Relaxed structures from a DFT study of these cases:
- solid Al(hmds)(C7H13N)H2 (C7H13N has SMILES C1CN2CCC1CC2); molecular crystal, 4 formula units per primitive cell, hypothetical packing copied from the Ga analogue
- gaseous Al(hmds)(C7H13N)H2 (C7H13N has SMILES C1CN2CCC1CC2); 4 formula units per primitive cell, hypothetical packing copied from the Ga analogue

They can include metastable forms, forms that only their symmetry keeps from distorting, and reference structures, such as a clean host or a free molecule. Many lattices were held, and may come from another functional.

The crystal (AlSi2C13H33N2), relaxed in rev-vdW-DF2 with the lattice free:
{"group": "P2_1/c", "cell": {"a": 11.159, "b": 14.538, "c": 12.855, "beta": 120.88}, "sites": [["Al", "4e", 0.3757, 0.6066, 0.1199], ["C", "4e", 0.0535, 0.0552, 0.6636], ["C", "4e", 0.0828, 0.7172, 0.1515], ["C", "4e", 0.1461, 0.0635, 0.1468], ["C", "4e", 0.1842, 0.1297, 0.2525], ["C", "4e", 0.2022, 0.1034, 0.0694], ["C", "4e", 0.2176, 0.6194, 0.3975], ["C", "4e", 0.218, 0.5293, 0.699], ["C", "4e", 0.2637, 0.1165, 0.5996], ["C", "4e", 0.3447, 0.1297, 0.3373], ["C", "4e", 0.3532, 0.0971, 0.8645], ["C", "4e", 0.3583, 0.1264, 0.1537], ["C", "4e", 0.3778, 0.5156, 0.7618], ["C", "4e", 0.3835, 0.7469, 0.8461], ["H", "4e", 0.0033, 0.1675, 0.3941], ["H", "4e", 0.0176, 0.5298, 0.9291], ["H", "4e", 0.0255, 0.0203, 0.7242], ["H", "4e", 0.0302, 0.1292, 0.664], ["H", "4e", 0.0321, 0.0546, 0.0914], ["H", "4e", 0.049, 0.7271, 0.6892], ["H", "4e", 0.1008, 0.7474, 0.0818], ["H", "4e", 0.134, 0.1081, 0.3033], ["H", "4e", 0.1373, 0.5657, 0.3689], ["H", "4e", 0.1437, 0.1658, 0.0215], ["H", "4e", 0.1454, 0.1995, 0.2173], ["H", "4e", 0.1832, 0.5813, 0.6267], ["H", "4e", 0.1847, 0.679, 0.4302], ["H", "4e", 0.1882, 0.0533, 0.9997], ["H", "4e", 0.1906, 0.5548, 0.7651], ["H", "4e", 0.2072, 0.0879, 0.5073], ["H", "4e", 0.2184, 0.1846, 0.5969], ["H", "4e", 0.2979, 0.1554, 0.8766], ["H", "4e", 0.3152, 0.5932, 0.4756], ["H", "4e", 0.3388, 0.5466, 0.0014], ["H", "4e", 0.3403, 0.6927, 0.8776], ["H", "4e", 0.3711, 0.7166, 0.1024], ["H", "4e", 0.3731, 0.1269, 0.6248], ["H", "4e", 0.3763, 0.2009, 0.1675], ["H", "4e", 0.3764, 0.0904, 0.4208], ["H", "4e", 0.3795, 0.0475, 0.9379], ["H", "4e", 0.3875, 0.1997, 0.3631], ["H", "4e", 0.4101, 0.7162, 0.7823], ["H", "4e", 0.4199, 0.5455, 0.7083], ["H", "4e", 0.4228, 0.1003, 0.1181], ["H", "4e", 0.4325, 0.5468, 0.8526], ["H", "4e", 0.4522, 0.124, 0.8768], ["H", "4e", 0.4798, 0.728, 0.4262], ["N", "4e", 0.2955, 0.5708, 0.2096], ["N", "4e", 0.4142, 0.0847, 0.2767], ["Si", "4e", 0.2435, 0.0422, 0.71], ["Si", "4e", 0.2476, 0.66, 0.2729]]}

A free molecule (1 Al, 13 C, 33 H, 2 N and 2 Si atoms), relaxed in rev-vdW-DF2:
51
pbc="F F F"
H 1.343 -3.794 -2.833
H 2.953 -3.08 -3.041
H 1.194 -3.45 0.883
H 0.448 -4.291 -0.488
H 3.472 -2.332 0.625
H 4.039 -1.955 -1.013
H 2.898 -4.236 -0.853
H 0.5 -1.617 -3.2
H 2.103 -0.884 -2.991
H -0.677 -2.352 -1.201
H -0.249 -1.65 0.373
H 1.903 -0.581 0.597
H 2.749 0.011 -0.85
H -3.208 3.222 -0.149
H -4.551 2.07 -0.359
H -3.266 2.178 -1.588
H -2.729 1.816 2.756
H -2.489 0.053 2.756
H -4.055 0.739 2.278
H -2.667 -1.625 0.347
H -2.847 -0.955 -1.301
H -4.175 -0.82 -0.125
H -1.797 3.653 2.024
H -0.914 4.37 0.659
H -0.213 4.409 2.294
H -0.438 1.056 3.435
H 1.101 1.944 3.53
H 1.031 0.366 2.714
H 1.712 3.269 -0.382
H 2.51 1.9 0.414
H 2.247 3.406 1.313
H -1.166 0.132 -2.548
H 1.133 1.549 -2.112
N -0.753 1.138 0.143
C 2.029 -3.024 -2.443
C 1.001 -3.383 -0.2
C 3.136 -2.117 -0.402
C 2.331 -3.298 -0.962
C 1.4 -1.617 -2.567
C 0.164 -2.124 -0.53
C 2.236 -0.858 -0.415
C -3.468 2.213 -0.505
C -2.964 0.888 2.216
C -3.078 -0.788 -0.24
C -0.796 3.792 1.591
C 0.478 1.306 2.88
C 1.799 2.725 0.569
N 0.998 -1.093 -1.222
Si -2.471 0.886 0.39
Si 0.123 2.178 1.24
Al -0.057 0.656 -1.507
